Relaxed surfaces of BaCs2Sb8Zn4Ga4O32 (P-4)

Miller indices refer to the conventional cell with roughly a = 10.3 Å, c = 6.2 Å. A slab's termination, or an adsorbate's site, needn't be the most stable one. Unless it was free, the lattice is the bulk crystal's, which may come from another functional.

A (211) slab (3 Ba, 6 Cs, 12 Ga, 96 O, 24 Sb and 12 Zn atoms), relaxed in r2SCAN with the first 59 atoms held:
153
Lattice="12.0249 0 0 5.6557 14.7957 0 0 0 27.3549" pbc="T T F"
O 9.627 11.878 11.77
O 4.936 2.687 11.927
O 9.784 4.428 11.931
O 3.513 6.658 11.909
O 16.62 12.533 11.905
Ga 15.862 14.391 11.887
Ga 4.311 4.61 12.005
O 10.396 7.184 12.003
O 9.451 1.393 12.051
O 10.264 14.722 12.106
Sb 7.846 4.809 12.374
Ga 8.603 7.796 12.494
O 5.987 5.291 12.672
O 13.118 6.049 12.8
Zn 12.101 7.987 12.751
O 11.865 12.656 12.849
Cs 12.467 3.064 12.88
O 6.698 8.27 12.913
O 11.5 9.941 12.857
O 7.131 11.066 12.901
O 11.808 0.074 12.955
O 6.869 0.879 13.008
Zn 6.418 12.991 13.062
Sb 10.027 13.149 13.34
Sb 5.007 1.386 13.451
O 3.428 4.771 13.744
O 8.288 6.224 13.66
O 8.188 13.717 13.735
Sb 8.566 1.439 13.804
O 7.994 3.417 13.809
Sb 2.737 6.608 13.821
Ba 14.496 11.417 13.807
O 3.113 1.707 13.851
O 13.96 8.402 13.866
O 15.001 14.327 13.91
O 8.906 9.083 14.026
Zn 6.279 6.564 14.249
Sb 6.949 9.674 14.265
Sb 10.659 9.864 14.607
O 9.899 11.692 14.641
O 10.321 1.866 14.696
Cs 10.869 4.973 14.735
O 4.38 7.234 14.68
O 4.966 10.084 14.665
O 10.454 14.598 14.746
Sb 11.136 0.015 14.798
O 11.439 8.07 14.764
O 5.398 12.974 14.837
O 5.392 2.664 14.863
Ga 2.687 0.267 15.146
Zn 3.48 3.328 15.168
O 0.787 0.888 15.468
O 7.78 1.543 15.603
Ga 7.022 3.401 15.585
O 13.776 6.492 15.624
O 6.6 8.233 15.628
O 12.354 10.463 15.606
Ga 13.151 8.416 15.702
O 7.211 10.989 15.701
O 12.063 0.565 7.257
Cs 10.877 11.647 7.305
O 13.398 4.192 8.103
O 7.221 8.741 8.298
O 6.118 12.112 8.312
O 13.567 13.923 8.272
O 6.908 2.555 8.356
O 13.391 10.9 8.432
Ga 6.873 10.468 8.493
O 14.236 8.218 8.653
Ga 7.613 0.883 8.766
Sb 11.204 0.949 8.797
Zn 2.832 3.582 9.03
O 9.39 1.484 9.069
Ga 11.933 4.069 9.058
O 10.111 7.263 9.089
O 4.137 2.314 9.162
Zn 9.008 8.76 9.245
O 8.605 10.929 9.239
O 10.102 4.399 9.276
O 2.766 7.028 9.274
O 15.637 11.947 9.272
Cs 8.967 14.449 9.308
Sb 13.82 12.517 9.611
Sb 13.145 9.494 9.769
O 11.876 2.364 9.891
Sb 5.814 2.818 9.976
O 11.298 9.891 10.041
Ba 5.744 7.347 10.141
Sb 5.309 12.333 10.094
O 11.914 12.671 10.142
O 16.943 14.358 10.139
O 6.434 0.912 10.21
O 5.182 4.682 10.197
O 12.104 5.514 10.346
O 6.088 10.443 10.359
Sb 10.099 5.984 10.479
Zn 9.367 2.855 10.554
O 2.592 4.433 10.915
Sb 13.853 6.206 10.892
O 7.112 12.787 10.947
O 7.51 3.433 10.998
O 8.116 6.293 10.985
O 13.165 8.049 11.092
O 13.664 10.86 11.083
Sb 7.964 10.998 11.108
O 14.227 13.7 11.14
O 8.552 9.157 11.177
Ga 11.498 11.281 11.414
Zn 12.292 14.266 11.505
O 6.363 5.224 15.713
O 1.49 3.742 15.869
Sb 4.706 8.538 16.124
Ga 5.399 11.61 16.162
Zn 8.972 11.775 16.391
O 15.482 11.936 16.432
O 14.794 8.848 16.519
O 10.002 9.946 16.527
O 2.977 1.612 16.618
O 8.649 3.96 16.589
O 8.387 13.687 16.642
O 15.998 14.786 16.625
Zn 9.466 1.8 16.757
Cs 9.083 7.204 16.943
O 3.741 4.583 16.974
O 13.272 13.621 16.973
Sb 1.136 2.108 17.051
Ba 5.781 0.362 17.169
O 11.252 2.644 17.25
Sb 13.869 5.183 17.209
Sb 5.511 5.282 17.405
O 4.948 9.97 17.424
O 5.014 7.13 17.549
O 12.077 8.687 17.528
Sb 11.731 10.695 17.454
O 6.174 3.363 17.553
O 11.953 5.699 17.576
Zn 14.964 10.446 17.605
Sb 14.977 13.41 17.711
O 10.594 12.154 17.783
O 5.838 12.564 17.766
Sb 7.254 13.729 18.205
Ga 11.304 4.135 18.324
O 0.947 0.715 18.426
O 13.302 3.611 18.447
Sb 8.078 3.784 18.403
Zn 13.026 7.53 18.508
O 13.335 10.927 18.478
O 8.368 1.934 18.579
O 14.369 6.345 18.666
O 6.995 5.433 18.766
O 9.737 4.504 19.182
Cs 6.776 10.335 19.673
O 8.003 13.013 19.708

A (121) slab (3 Ba, 6 Cs, 12 Ga, 96 O, 24 Sb and 12 Zn atoms), relaxed in r2SCAN with the first 55 atoms held:
153
Lattice="12.0249 0 0 -5.6557 14.7957 0 0 0 27.3563" pbc="T T F"
Ga 9.338 5.249 11.681
Ba 6.369 7.611 11.771
Ga 3.422 9.999 11.887
O -1.059 8.452 12.023
Zn -0.077 10.261 12.071
O 0.585 12.276 12.097
O 5.425 13.145 12.235
O -0.787 5.588 12.292
O 5.326 10.432 12.349
O 5.156 3.129 12.353
Ga -1.126 13.224 12.415
O 5.412 0.171 12.525
O -1.935 11.388 12.454
Sb -4.661 13.598 12.603
Cs 9.996 1.168 12.699
Sb 7.018 3.587 12.848
O 2.574 2.187 12.895
Sb 3.459 3.941 12.891
O 4.245 5.742 12.942
O 9 6.688 13.038
O 3.119 11.568 13.13
O -2.803 13.911 13.076
O 8.912 3.996 13.157
O 1.704 4.844 13.292
O 3.442 8.685 13.299
Zn 2.422 6.911 13.367
Sb -1.186 7.194 13.516
Sb 5.076 11.824 13.714
O 2.091 14.06 13.83
Sb 1.366 12.171 13.894
O 0.553 0.129 13.98
O 0.525 10.424 14.021
O 6.632 5.035 14.085
O 0.652 7.604 14.073
O 7.059 12.235 14.112
O 7.089 2.101 14.192
Zn 2.561 0.728 14.303
Sb 6.103 0.301 14.359
Cs -0.442 3.064 14.541
O -0.329 13.187 14.464
Zn 8.545 5.359 14.74
O 5.865 7.797 14.678
Ga 5.003 5.777 14.8
O 4.031 4.003 14.867
O -1.614 8.641 14.924
O 4.46 1.178 14.96
O 4.814 13.297 14.987
O -1.424 6.005 15.125
Sb 4.074 8.699 15.136
O 4.894 10.5 15.145
O 3.402 6.858 15.247
Ga 0.498 9.054 15.378
Ba -2.471 11.417 15.469
Ga 6.606 13.804 15.585
O 2.126 12.258 15.72
Cs -0.607 10.855 7.356
O -0.707 14.141 8.008
O 7.794 4.682 8.355
O -2.743 8.408 8.452
O -3.852 14.207 8.479
O 2.183 6.799 8.558
O 1.985 9.606 8.638
Ga 0.553 6.176 8.706
O 7.363 1.797 8.815
Zn 8.023 6.494 8.785
Sb 4.16 9.953 8.785
O -3.38 11.099 8.902
Ga 7.635 9.41 9.054
Sb -2.097 14.463 9.137
O 6.766 7.778 9.214
O 5.626 13.325 9.238
O 1.078 1.904 9.31
O 6.007 2.411 9.279
Sb 0.146 0.16 9.365
O 10.541 1.172 9.426
O -0.126 7.74 9.411
O 6.058 10.296 9.423
O 0.106 4.734 9.602
Cs 2.414 13.738 9.598
Zn -0.8 2.918 9.813
Sb 7.731 3.467 9.784
Sb 1.908 8.237 9.953
Sb -1.872 8.342 10.19
O -1.09 10.201 10.173
O 9.411 6.551 10.328
O 3.855 8.521 10.312
O 3.728 11.168 10.295
O 3.59 1.149 10.367
O 9.549 3.753 10.45
Zn 5.691 11.843 10.538
O -1.797 13.094 10.51
Sb -2.747 11.251 10.69
O -3.498 9.355 10.941
Ga 1.909 2.044 11.034
O 2.668 3.956 11.015
Zn 5.415 1.584 11.071
O 0.922 0.234 11.242
O 7.228 4.847 11.254
O 1.675 6.686 11.318
O -4.372 12.197 11.289
O 7.42 2.241 11.46
Sb 0.894 4.885 11.476
O 1.633 9.441 11.46
O 0.23 3.056 11.603
Zn 3.13 14.11 15.561
Ga 7.725 2.156 16.02
O 2.368 9.449 16.027
O 6.935 0.284 16.116
O 2.195 2.058 16.08
O 8.345 6.969 16.062
O 8.48 3.862 16.173
O 9.325 1.108 16.377
Sb 4.126 2.606 16.395
O 7.414 9.69 16.513
O -3.614 13.922 16.464
O -0.063 0.573 16.63
O 5.807 6.004 16.58
Sb -1.816 7.341 16.582
Sb 6.639 7.778 16.612
O 0.056 10.639 16.66
O 6.094 2.577 16.938
O 0.046 7.859 16.897
Zn 5.608 10.675 16.948
Cs 1.483 5.303 16.998
O 4.881 8.703 16.982
O 6.327 12.518 17.101
O -1.081 3.36 17.332
Sb 1.899 11.036 17.28
Sb 1.774 0.771 17.602
O 4.061 3.991 17.695
Zn 5.998 4.494 17.785
O 3.705 1.128 17.893
Sb 10.684 1.465 17.88
Sb 9.235 4.186 17.943
O -1.851 5.891 17.939
O 3.881 11.328 17.861
O -2.148 8.771 17.981
O -2.73 11.404 18.012
Zn -0.282 9.383 18.21
Ga 8.181 9.571 18.271
O 1.879 12.897 18.294
Ga 3.701 13.085 18.296
Sb -4.247 12.462 18.354
Ba 6.121 0.316 18.505
O 7.111 8.028 18.495
O 0.505 1.725 18.757
O 7.612 4.638 18.803
O 1.441 9.992 18.844
O 4.582 14.523 18.779
O 9.223 2.373 18.883
O -3.916 14.148 19.133
O 7.064 10.896 19.243
Cs 4.367 8.869 19.825

A (110) slab (4 Ba, 8 Cs, 16 Ga, 128 O, 32 Sb and 16 Zn atoms), relaxed in r2SCAN with the first 86 atoms held:
204
Lattice="12.3765 0 0 0 14.581 0 0 0 30.961" pbc="T T F"
O 4.617 12.509 12.603
O 10.806 12.509 12.603
O 3.155 5.074 12.69
O 9.344 5.074 12.69
O 3.194 0.358 12.816
O 6.102 0.35 12.808
O 9.382 0.358 12.816
O 12.29 0.35 12.808
O 6.122 5.093 12.793
O 12.31 5.093 12.793
O 1.572 12.494 12.799
O 7.761 12.494 12.799
O 1.543 7.709 12.869
O 7.731 7.709 12.869
O 4.597 7.581 13.007
O 10.785 7.581 13.007
O 0.067 9.978 13.283
O 6.255 9.978 13.283
O 3.033 10.081 13.264
O 9.221 10.081 13.264
O 4.616 2.682 13.393
O 10.804 2.682 13.393
O 1.571 2.878 13.409
O 7.759 2.878 13.409
Zn 4.68 11.059 14.02
Zn 10.868 11.059 14.02
Sb 1.498 10.99 14.122
Sb 7.686 10.99 14.122
Ga 6.167 3.733 14.159
Ga 12.356 3.733 14.159
Sb 3.102 3.824 14.195
Sb 9.29 3.824 14.195
O 4.645 4.679 15.062
O 10.833 4.679 15.062
O 0.087 11.908 15.13
O 2.994 11.917 15.123
O 6.275 11.908 15.13
O 9.183 11.917 15.123
O 1.591 4.817 15.19
O 7.779 4.817 15.19
Cs 1.542 0 15.481
Cs 4.646 0 15.481
Cs 7.73 0 15.481
Cs 10.835 0 15.481
Ba 0 7.291 15.481
Ba 6.188 7.291 15.481
O 0.087 2.673 15.831
O 2.994 2.665 15.838
O 6.275 2.673 15.831
O 9.183 2.665 15.838
O 1.591 9.764 15.771
O 7.779 9.764 15.771
O 4.645 9.902 15.899
O 10.833 9.902 15.899
Sb 1.498 3.591 16.839
Sb 7.686 3.591 16.839
Sb 3.102 10.757 16.766
Ga 6.167 10.848 16.802
Sb 9.29 10.757 16.766
Ga 12.356 10.848 16.802
Zn 4.68 3.522 16.941
Zn 10.868 3.522 16.941
O 1.571 11.703 17.552
O 7.759 11.703 17.552
O 4.616 11.899 17.568
O 10.804 11.899 17.568
O 3.033 4.5 17.697
O 9.221 4.5 17.697
O 0.067 4.603 17.678
O 6.255 4.603 17.678
O 4.597 7 17.954
O 10.785 7 17.954
O 1.543 6.872 18.092
O 7.731 6.872 18.092
O 3.194 14.223 18.145
O 9.382 14.223 18.145
O 1.572 2.087 18.162
O 7.761 2.087 18.162
O 6.122 9.488 18.168
O 12.31 9.488 18.168
O 6.102 14.231 18.153
O 12.29 14.231 18.153
O 3.155 9.507 18.271
O 9.344 9.507 18.271
O 4.617 2.072 18.358
O 10.806 2.072 18.358
Cs 4.664 7.642 8.199
Cs 10.798 7.672 8.191
O 7.84 2.654 8.435
O 4.651 3.01 8.417
O 10.919 2.882 8.499
O 6.197 10.064 8.488
O 12.373 10.098 8.51
O 2.982 10.182 8.46
O 9.174 10.173 8.454
O 1.573 2.601 8.601
Ba 0.225 0.328 8.783
Ga 6.294 3.298 9.402
Sb 9.286 3.425 9.467
Sb 3.11 3.468 9.513
Sb 1.495 10.742 9.498
Sb 7.674 10.741 9.482
Ga 0.044 3.537 9.598
Zn 10.794 10.749 9.559
Zn 4.635 10.761 9.553
O 1.572 4.621 10.078
O 7.776 4.554 10.075
O 10.83 4.638 10.243
O 0.12 12.036 10.208
O 4.564 4.664 10.259
O 2.998 11.892 10.301
O 6.287 11.864 10.332
O 9.215 11.866 10.307
O 4.586 14.301 10.694
O 10.793 14.325 10.67
O 1.554 14.229 10.843
O 12.305 2.146 10.864
O 6.114 2.249 10.916
O 9.392 6.938 10.851
O 3.193 6.959 10.857
O 6.087 6.958 10.86
O 12.272 6.959 10.862
O 1.553 9.402 10.928
O 7.761 9.368 10.9
O 7.749 14.208 10.855
O 3.166 2.222 10.975
O 9.371 2.234 10.976
O 4.604 9.382 11.066
O 10.796 9.381 11.07
Zn 7.685 5.871 11.643
Sb 3.109 13.282 11.647
Ga 6.204 13.266 11.619
Sb 9.25 13.268 11.645
Zn 1.514 5.92 11.686
Sb 4.689 5.937 11.772
Sb 10.875 5.947 11.783
Ga 0.025 13.207 11.756
Sb 4.702 1.343 11.901
Sb 10.86 1.339 11.939
Ga 0.009 8.612 11.925
Ga 6.204 8.617 11.917
Zn 7.689 1.415 11.971
Sb 3.093 8.576 12.018
Sb 9.267 8.574 12.014
Zn 1.535 1.418 12.066
Sb 3.077 6.007 18.947
Sb 9.28 6.005 18.94
Zn 7.725 13.167 18.894
Ga 0.007 5.959 19.042
Ga 6.189 5.966 19.032
Zn 1.504 13.178 18.986
Sb 4.666 13.242 19.021
Sb 10.888 13.237 19.058
Ga 6.216 1.366 19.195
Sb 4.687 8.627 19.2
Sb 10.878 8.638 19.211
Zn 7.703 8.682 19.213
Ga 0.012 1.313 19.338
Sb 3.067 1.329 19.332
Sb 9.305 1.301 19.321
Zn 1.501 8.724 19.252
O 4.603 5.188 19.868
O 10.785 5.189 19.873
O 7.733 5.184 20.043
O 3.174 12.343 19.983
O 9.351 12.349 19.978
O 12.307 12.332 20.04
O 7.759 0.336 20.111
O 1.566 0.382 20.111
O 1.563 5.222 20.073
O 3.193 7.641 20.112
O 6.108 7.623 20.094
O 9.367 7.626 20.105
O 12.294 7.624 20.097
O 6.116 12.439 20.095
O 4.597 0.251 20.292
O 10.776 0.272 20.268
O 0.061 2.702 20.624
O 3.03 2.74 20.674
O 9.196 2.7 20.659
O 10.765 9.942 20.692
O 4.648 9.962 20.701
O 6.318 2.465 20.779
O 7.762 9.936 20.916
O 1.595 9.99 20.902
Sb 1.443 3.784 21.446
Sb 7.645 3.766 21.418
Ga 6.229 11.058 21.366
Zn 10.756 4.03 21.521
Sb 9.298 11.12 21.451
Sb 3.098 11.15 21.489
Ga 0.092 11.278 21.548
Zn 4.51 4.12 21.557
Ba 6.407 14.292 22.167
O 6.197 4.519 22.418
O 7.755 11.987 22.355
O 9.059 4.418 22.514
O 2.856 4.465 22.54
O 0.012 4.556 22.454
O 10.835 11.585 22.545
O 4.722 11.701 22.462
O 1.641 11.908 22.52
Cs 7.647 7.142 22.704
Cs 1.354 7.188 22.719

A (201) slab (3 Ba, 6 Cs, 12 Ga, 96 O, 24 Sb and 12 Zn atoms), relaxed in r2SCAN with the first 56 atoms held:
153
Lattice="10.3103 0 0 0 16.1084 0 0 0 28.28" pbc="T T F"
Sb 3.36 10.893 12.051
O 9.904 2.846 12.151
O 7.292 2.865 12.189
O 1.783 4.732 12.168
Sb 1.542 2.69 12.255
O 1.544 0.629 12.369
O 3.524 2.388 12.449
Sb 3.576 0.366 12.539
O 5.576 0.505 12.488
O 8.168 0.334 12.648
O 3.454 14.537 12.628
Zn 1.632 8.301 12.697
Ba 0 14.264 12.852
O 1.954 12.053 13.019
Sb 8.655 4.048 13.106
O 6.786 9.878 13.126
O 4.585 11.997 13.118
Zn 6.612 12.06 13.14
O 6.856 14.093 13.161
O 8.655 7.781 13.419
Sb 8.768 9.742 13.458
O 8.759 11.707 13.51
Sb 6.95 1.514 13.642
O 0.406 9.667 13.631
O 3.018 9.708 13.643
Cs 5.155 7.394 13.839
Ga 1.581 5.102 14.148
O 7.293 5.092 14.058
O 9.963 5.07 14.116
Ga 3.45 13.268 14.08
O 1.551 3.096 14.179
O 1.656 7.052 14.295
O 3.541 0.745 14.481
O 5.725 2.763 14.535
O 3.513 4.908 14.549
O 8.356 2.675 14.608
Zn 3.698 2.796 14.593
Sb 1.655 10.824 14.641
Zn 8.678 6.436 14.937
O 2.142 14.457 15.031
O 6.77 0.226 15.105
Sb 6.734 14.355 15.082
O 6.797 12.399 15.226
O 4.735 14.331 15.228
O 8.767 14.235 15.372
O 8.527 10.025 15.483
O 3.018 11.949 15.495
O 0.347 12.002 15.463
Ga 8.729 12.039 15.489
Ga 6.86 3.938 15.611
Cs 5.155 9.78 15.826
Sb 3.36 15.648 16.012
O 7.292 7.619 16.149
O 9.904 7.601 16.112
O 1.783 9.487 16.129
Sb 1.542 7.444 16.216
O 1.697 11.585 8.056
O 10.263 14.652 8.081
O 7.608 13.955 8.281
O 5.454 12.28 8.414
O 3.817 9.868 8.522
O 2.981 13.665 8.548
Sb 3.597 11.705 8.65
Cs 5.543 2.396 8.782
O 6.863 5.373 8.868
Sb 1.025 13.254 8.966
O 1.938 7.664 9.189
O 6.974 9.311 9.239
Zn 1.424 3.689 9.258
Zn 6.671 7.338 9.263
O 4.813 7.37 9.31
Ba 0.063 9.543 9.326
Sb 8.784 15.212 9.281
O 8.574 3.166 9.399
O 0.237 5.163 9.369
O 2.829 4.891 9.592
Sb 8.602 5.052 9.582
O 8.677 7.062 9.588
O 9.986 12.226 9.726
Sb 6.695 13.018 9.703
O 7.42 0.362 9.815
Ga 3.504 8.532 9.93
O 9.986 0.393 10.093
O 1.594 2.189 10.31
Ga 1.503 0.251 10.438
Sb 1.761 6.233 10.505
O 3.495 12.177 10.549
O 1.38 14.435 10.51
O 3.414 0.138 10.555
Zn 3.613 14.214 10.601
O 5.628 14.32 10.59
Zn 8.614 1.803 10.841
O 8.243 14.111 10.815
O 2.183 9.794 10.992
O 6.849 11.627 11.003
Sb 6.72 9.563 11.112
O 4.751 9.674 11.259
O 6.815 7.623 11.386
Cs 5.07 4.872 11.515
O 0.352 7.257 11.474
O 8.767 9.506 11.457
O 8.52 5.31 11.553
O 3.055 7.246 11.558
Ga 8.744 7.302 11.588
Ga 6.868 15.327 11.728
O 1.575 5.418 16.376
O 3.539 7.159 16.421
Sb 3.618 5.114 16.504
O 5.623 5.23 16.502
O 3.509 3.182 16.584
O 8.223 5.001 16.594
Zn 1.757 13.126 16.64
Ba 0.099 2.783 16.936
O 4.618 0.65 17.009
O 1.989 0.663 17.004
O 6.818 2.66 17.033
Zn 6.585 0.633 17.094
Sb 8.61 8.784 17.131
O 6.773 14.621 17.063
O 8.777 0.412 17.233
O 8.651 12.548 17.41
Sb 8.762 14.554 17.441
O 3.04 14.435 17.566
Sb 7.101 6.153 17.681
O 0.422 14.274 17.702
Ga 3.451 1.83 18.004
Ga 1.482 9.795 18.009
O 7.193 9.876 18.038
O 9.913 9.88 18.049
O 1.705 7.966 18.169
Zn 10.182 11.923 18.244
O 1.712 11.546 18.328
Cs 4.904 12.463 18.45
O 3.534 5.502 18.483
O 8.428 7.357 18.492
Zn 3.647 7.521 18.505
O 5.707 7.18 18.592
Ga 5.925 8.951 18.845
Sb 1.727 15.523 18.8
Sb 6.909 2.953 18.908
O 2.223 3.074 18.889
O 4.214 9.353 19.028
Ga 8.811 0.684 19.169
O 8.8 2.647 19.213
O 4.889 2.949 19.224
O 6.926 4.862 19.172
O 6.822 1.042 19.301
O 8.456 14.893 19.323
O 0.347 0.617 19.39
O 3.17 0.585 19.402
Sb 3.417 4.131 19.913
O 2.086 14.288 20.196
Cs 5.103 15.518 20.969

A (001) slab (2 Ba, 4 Cs, 8 Ga, 64 O, 16 Sb and 8 Zn atoms), relaxed in r2SCAN with the first 51 atoms held:
102
Lattice="10.3103 0 0 0 10.3103 0 0 0 27.3451" pbc="T T F"
O 8.168 1.551 11.337
O 5.576 1.783 11.308
O 1.544 1.954 11.289
O 1.656 4.585 11.309
Cs 5.155 5.155 11.338
O 8.655 5.725 11.309
O 8.767 8.356 11.289
O 4.735 8.527 11.308
O 2.142 8.759 11.337
Sb 3.576 1.655 11.382
Zn 8.678 3.698 11.372
Zn 1.632 6.612 11.372
Sb 6.734 8.655 11.382
O 3.454 0.347 12.814
O 3.513 3.018 12.794
O 6.797 7.293 12.794
O 6.856 9.963 12.814
Ba 0 0 12.88
Ga 6.86 1.581 12.859
Ga 1.581 3.45 12.901
O 9.963 3.454 12.947
O 0.347 6.856 12.947
Ga 8.729 6.86 12.901
Ga 3.45 8.729 12.859
O 7.293 3.513 12.967
O 3.018 6.797 12.967
Zn 3.698 1.632 14.388
O 1.551 2.142 14.423
Sb 8.655 3.576 14.378
Cs 5.155 5.155 14.422
Sb 1.655 6.734 14.378
O 8.759 8.168 14.423
Zn 6.612 8.678 14.388
O 8.356 1.544 14.471
O 5.725 1.656 14.451
O 1.783 4.735 14.453
O 8.527 5.576 14.453
O 4.585 8.655 14.451
O 1.954 8.767 14.471
O 7.292 3.524 15.875
O 9.904 3.541 15.913
O 0.406 6.77 15.913
O 3.018 6.786 15.875
O 3.541 0.406 16.035
Sb 6.95 1.542 15.982
Sb 1.542 3.36 15.966
Sb 8.768 6.95 15.966
Sb 3.36 8.768 15.982
O 6.77 9.904 16.035
O 3.524 3.018 16.074
O 6.786 7.292 16.074
Cs 5.155 5.155 7.716
O 1.895 2.248 8.202
O 1.771 4.797 8.177
O 8.539 5.514 8.177
O 8.415 8.063 8.202
O 8.352 1.633 8.33
O 5.624 1.801 8.304
O 4.687 8.509 8.304
O 1.958 8.677 8.33
Zn 3.751 1.738 8.365
Sb 8.682 3.56 8.359
Sb 1.628 6.751 8.359
Zn 6.56 8.572 8.365
O 7.256 3.589 9.697
O 3.054 6.721 9.697
O 3.546 0.392 9.841
Sb 6.878 1.565 9.767
Sb 1.646 3.39 9.75
O 9.998 3.509 9.751
O 0.313 6.801 9.751
Sb 8.664 6.92 9.75
Sb 3.432 8.745 9.767
O 6.765 9.918 9.841
O 3.614 3.102 9.978
O 6.696 7.208 9.978
O 8.272 1.476 17.419
O 1.541 1.877 17.353
O 8.769 8.434 17.353
O 2.039 8.834 17.419
O 5.562 1.761 17.503
O 1.588 4.64 17.506
O 8.722 5.67 17.506
O 4.749 8.549 17.503
Sb 3.573 1.62 17.626
Sb 6.737 8.691 17.626
Zn 8.793 3.623 17.952
Zn 1.518 6.687 17.952
Ba 0 0 18.467
Cs 5.155 5.155 18.501
Ga 6.971 1.541 18.852
Ga 1.491 3.332 18.854
Ga 8.82 6.978 18.854
Ga 3.34 8.769 18.852
O 3.409 0.265 19.045
O 6.901 10.045 19.045
O 3.273 2.925 19.059
O 7.038 7.385 19.059
O 10.142 2.924 19.266
O 7.323 3.212 19.319
O 2.988 7.098 19.319
O 0.168 7.387 19.266

A (121) slab (3 Ba, 6 Cs, 12 Ga, 96 O, 24 Sb and 12 Zn atoms), relaxed in r2SCAN with the first 60 atoms held:
153
Lattice="12.0249 0 0 -5.6557 14.7957 0 0 0 28.3477" pbc="T T F"
O 7.089 2.101 11.994
Zn 2.561 0.728 12.106
Sb 6.103 0.301 12.162
Cs -0.442 3.064 12.344
O -0.329 13.187 12.267
Zn 8.545 5.359 12.542
O 5.865 7.797 12.48
Ga 5.003 5.777 12.603
O 4.031 4.003 12.67
O -1.614 8.641 12.727
O 4.46 1.178 12.763
O 4.814 13.297 12.79
O -1.424 6.005 12.928
Sb 4.074 8.699 12.939
O 4.894 10.5 12.947
O 3.402 6.858 13.05
Ga 0.498 9.054 13.181
Ba -2.471 11.417 13.272
Ga 6.606 13.804 13.388
O 2.126 12.258 13.523
O 9.426 1.286 13.597
Zn 3.108 14.067 13.571
O 2.24 2.155 13.735
O 2.398 9.393 13.792
O -3.514 14.237 13.849
Ga 7.714 2.234 13.915
O 8.341 6.934 13.853
O 6.905 0.398 13.954
O 8.597 3.977 14.025
Sb 4.179 2.608 14.103
Cs 1.156 4.973 14.199
Sb -1.823 7.392 14.348
O 5.758 5.993 14.395
Sb 6.643 7.746 14.391
O 7.43 9.547 14.442
O 0.16 10.494 14.538
O -0.066 0.578 14.63
O 6.037 2.92 14.576
O 0.072 7.801 14.657
O 4.889 8.65 14.792
O 6.626 12.491 14.799
Zn 5.607 10.717 14.867
Sb 1.998 10.999 15.017
Sb 1.891 0.834 15.214
O -1.093 3.07 15.33
Sb 10.206 1.181 15.394
O 3.737 3.935 15.48
O 3.709 14.23 15.521
O 3.875 1.245 15.612
O -2.208 8.841 15.585
O 3.837 11.41 15.574
O -1.751 5.906 15.692
Zn 5.746 4.533 15.803
Sb 9.288 4.106 15.859
O 8.512 2.197 15.964
Cs 2.742 6.87 16.042
Zn -0.296 9.165 16.24
O -2.976 11.603 16.178
Ga 8.188 9.583 16.301
O 7.216 7.808 16.368
O 3.557 1.42 8.152
O 0.388 3.147 8.822
O 2.801 4.084 8.888
O 0.905 0.389 9.013
Zn 5.208 1.579 9.006
Ga 2.011 1.948 8.969
Cs 9.684 0.823 9.134
O 7.109 2.095 9.148
O 7.631 4.974 9.125
O 1.547 6.672 9.079
O 1.704 9.886 9.067
Sb 0.997 4.905 9.286
Ga 9.313 5.199 9.847
O -1.064 8.636 9.847
O -0.876 5.567 9.942
Zn -0.064 10.294 9.87
O 0.589 12.274 9.894
O 5.532 13.142 9.937
Ba 6.411 7.233 9.956
Ga 3.233 10.086 9.953
O 5.108 10.417 10.082
O 5.143 3.244 10.181
O -1.708 11.392 10.292
O 5.285 0.107 10.36
Ga -1.141 13.135 10.395
Sb -4.775 13.885 10.4
Sb 7.087 3.489 10.48
Sb 3.464 3.988 10.742
O 2.551 2.235 10.792
O 4.242 5.813 10.773
O 9.02 6.782 10.828
O -2.88 13.864 10.807
O 9.006 3.771 10.997
Zn 2.352 6.961 10.961
O 3.143 11.682 11.009
O 3.412 8.64 11.111
O 1.669 4.834 11.159
Sb -1.131 7.346 11.234
Sb 5.12 11.846 11.451
O 2.068 14.076 11.626
Sb 1.381 12.202 11.695
O 6.689 5.048 11.76
O 7.076 12.292 11.837
O 0.524 0.234 11.89
O 0.695 7.596 11.901
O 0.622 10.432 11.854
O 7.651 5.05 16.433
O 1.6 2.266 16.519
O 1.558 12.324 16.528
O 1.842 9.686 16.57
Sb 7.209 12.511 16.668
O -3.971 14.304 16.69
O 6.616 10.669 16.787
Ba 6.239 0.812 16.908
Ga 3.496 12.836 16.851
Ga 3.397 2.839 17.187
O 0.607 5.128 17.177
O 10.993 1.221 17.29
Zn -0.077 3.075 17.372
O 5.42 3.325 17.472
O 5.46 13.111 17.527
O 10.141 4.132 17.601
Ga -1.131 5.932 17.584
O -0.139 7.748 17.585
O 5.45 6.081 17.75
O -0.413 10.691 17.743
Sb 7.447 6.433 17.93
Sb -2.18 11.591 17.972
O 9.347 6.811 18.098
O -2.971 9.859 18.143
Sb 1.51 10.866 18.062
O 3.097 14.324 18.163
Zn -2.659 14.624 18.202
O 3.812 1.436 18.341
O 3.102 4.442 18.272
Cs 4.719 8.901 18.418
O -1.308 13.21 18.37
O 3.172 11.632 18.504
O -3.916 12.498 18.492
Sb 4.89 14.69 18.588
Sb 5.336 4.524 19.031
Sb 1.348 4.964 18.957
O 7.282 4.927 19.187
O 7.299 7.882 19.238
O 0.68 3.249 19.281
Sb 0.309 7.855 19.433
Zn -2.828 8.276 19.406
O 1.479 9.496 19.436
O -0.373 5.959 19.518
O 2.017 6.79 19.525
O 5.646 14.561 20.231
O -1.163 8.619 20.338
Cs 6.345 11.789 20.708
